Relaxed structures: monolayer SnS2 on NbN(100)

The learned potential PET-MAD placed the sheet on the contact. DFT then relaxed the sheet and the contact's outer planes.

The sheet on a slab of the contact (N24Nb24S10Sn5), relaxed in r2SCAN+rVV10:
63
Lattice="0 6.331 0 -9.138 -3.1655 0 0 0 26.4083" pbc="T T F"
N -6.092 0 6.946
N -3.046 0 6.946
N 0 0 6.946
N -6.092 3.166 6.946
N -3.046 3.166 6.946
N 0 3.165 6.946
Nb -7.615 -1.583 7.278
Nb -4.569 -1.583 7.278
Nb -7.615 1.583 7.278
Nb -4.569 1.583 7.278
Nb -1.523 1.583 7.278
Nb -1.523 4.748 7.278
Nb -6.092 0 9.227
Nb -3.046 0 9.227
Nb 0 0 9.227
Nb -6.092 3.166 9.227
Nb -3.046 3.166 9.227
Nb 0 3.165 9.227
N -7.615 -1.583 9.406
N -4.569 -1.583 9.406
N -7.615 1.583 9.406
N -4.569 1.583 9.406
N -1.523 1.583 9.406
N -1.523 4.748 9.406
N -6.092 0 11.504
N -3.046 0 11.504
N 0 0 11.504
N -6.092 3.166 11.504
N -3.046 3.166 11.504
N 0 3.165 11.504
Nb -7.615 -1.583 11.73
Nb -4.569 -1.583 11.73
Nb -7.615 1.583 11.73
Nb -4.569 1.583 11.73
Nb -1.523 1.583 11.73
Nb -1.523 4.748 11.73
Nb -0.001 3.14 13.698
Nb -6.265 0.007 13.763
Nb -3.207 0.016 13.765
Nb -9.135 3.126 13.776
Nb -5.928 3.199 13.766
Nb -2.877 3.2 13.762
N -7.623 -1.669 13.881
N -4.566 -1.561 13.905
N -1.528 1.504 13.87
N -4.574 1.601 13.885
N -7.609 1.652 13.867
N -1.515 4.825 13.875
S -7.088 0.036 16.3
S -2.029 3.207 16.295
S -3.577 -0.006 16.386
S -9.129 3.014 16.353
S -5.543 3.16 16.386
Sn -5.497 -1.095 17.904
Sn -7.307 2.08 17.883
Sn -3.622 2.071 17.901
Sn -1.812 5.246 17.882
Sn -9.129 -1.091 18.026
S -5.47 1.026 19.304
S -3.65 4.192 19.304
S -7.159 -2.217 19.406
S -1.963 0.948 19.405
S -9.129 1.241 19.403

The sheet on a slab of the contact (N30Nb30S10Sn5), relaxed in r2SCAN+rVV10:
75
Lattice="0 6.331 0 -9.138 -3.1655 0 0 0 28.6749" pbc="T T F"
N -7.615 -1.583 6.935
N -4.569 -1.583 6.935
N -7.615 1.583 6.935
N -4.569 1.583 6.935
N -1.523 1.583 6.935
N -1.523 4.748 6.935
Nb -6.092 0 7.275
Nb -3.046 0 7.275
Nb 0 0 7.275
Nb -6.092 3.166 7.275
Nb -3.046 3.166 7.275
Nb 0 3.165 7.275
Nb -7.615 -1.583 9.22
Nb -4.569 -1.583 9.22
Nb -7.615 1.583 9.22
Nb -4.569 1.583 9.22
Nb -1.523 1.583 9.22
Nb -1.523 4.748 9.22
N -6.092 0 9.418
N -3.046 0 9.418
N 0 0 9.418
N -6.092 3.166 9.418
N -3.046 3.166 9.418
N 0 3.165 9.418
N -7.615 -1.583 11.455
N -4.569 -1.583 11.455
N -7.615 1.583 11.455
N -4.569 1.583 11.455
N -1.523 1.583 11.455
N -1.523 4.748 11.455
Nb -6.092 0 11.747
Nb -3.046 0 11.747
Nb 0 0 11.747
Nb -6.092 3.166 11.747
Nb -3.046 3.166 11.747
Nb 0 3.165 11.747
Nb -7.615 -1.583 13.739
Nb -4.569 -1.583 13.739
Nb -7.615 1.583 13.739
Nb -4.569 1.583 13.739
Nb -1.523 1.583 13.739
Nb -1.523 4.748 13.739
N -6.092 0 13.961
N -3.046 0 13.961
N 0 0 13.961
N -6.092 3.166 13.961
N -3.046 3.166 13.961
N 0 3.165 13.961
N -4.597 -1.55 15.933
N -7.612 -1.511 15.885
N -7.617 1.519 15.927
N -1.49 1.621 15.939
N -4.556 1.585 15.96
N -1.539 4.752 15.956
Nb -6.161 3.175 16.119
Nb -6.026 0.058 16.229
Nb -2.936 0.08 16.185
Nb -9.075 3.186 16.165
Nb -3.156 3.226 16.192
Nb -0.057 3.233 16.229
S -7.652 3.166 18.291
S -5.828 -0.086 18.543
S -2.22 -0.029 18.504
S -3.844 3.14 18.505
S -0.264 3.104 18.55
Sn -7.615 -1.131 20.226
Sn -3.926 -1.112 20.226
Sn -2.163 2.049 20.222
Sn -5.833 2.025 20.317
Sn -0.249 5.189 20.3
S -3.939 0.987 21.703
S -0.328 1.024 21.676
S -5.764 4.21 21.687
S -2.136 4.153 21.689
S -7.628 0.925 21.791
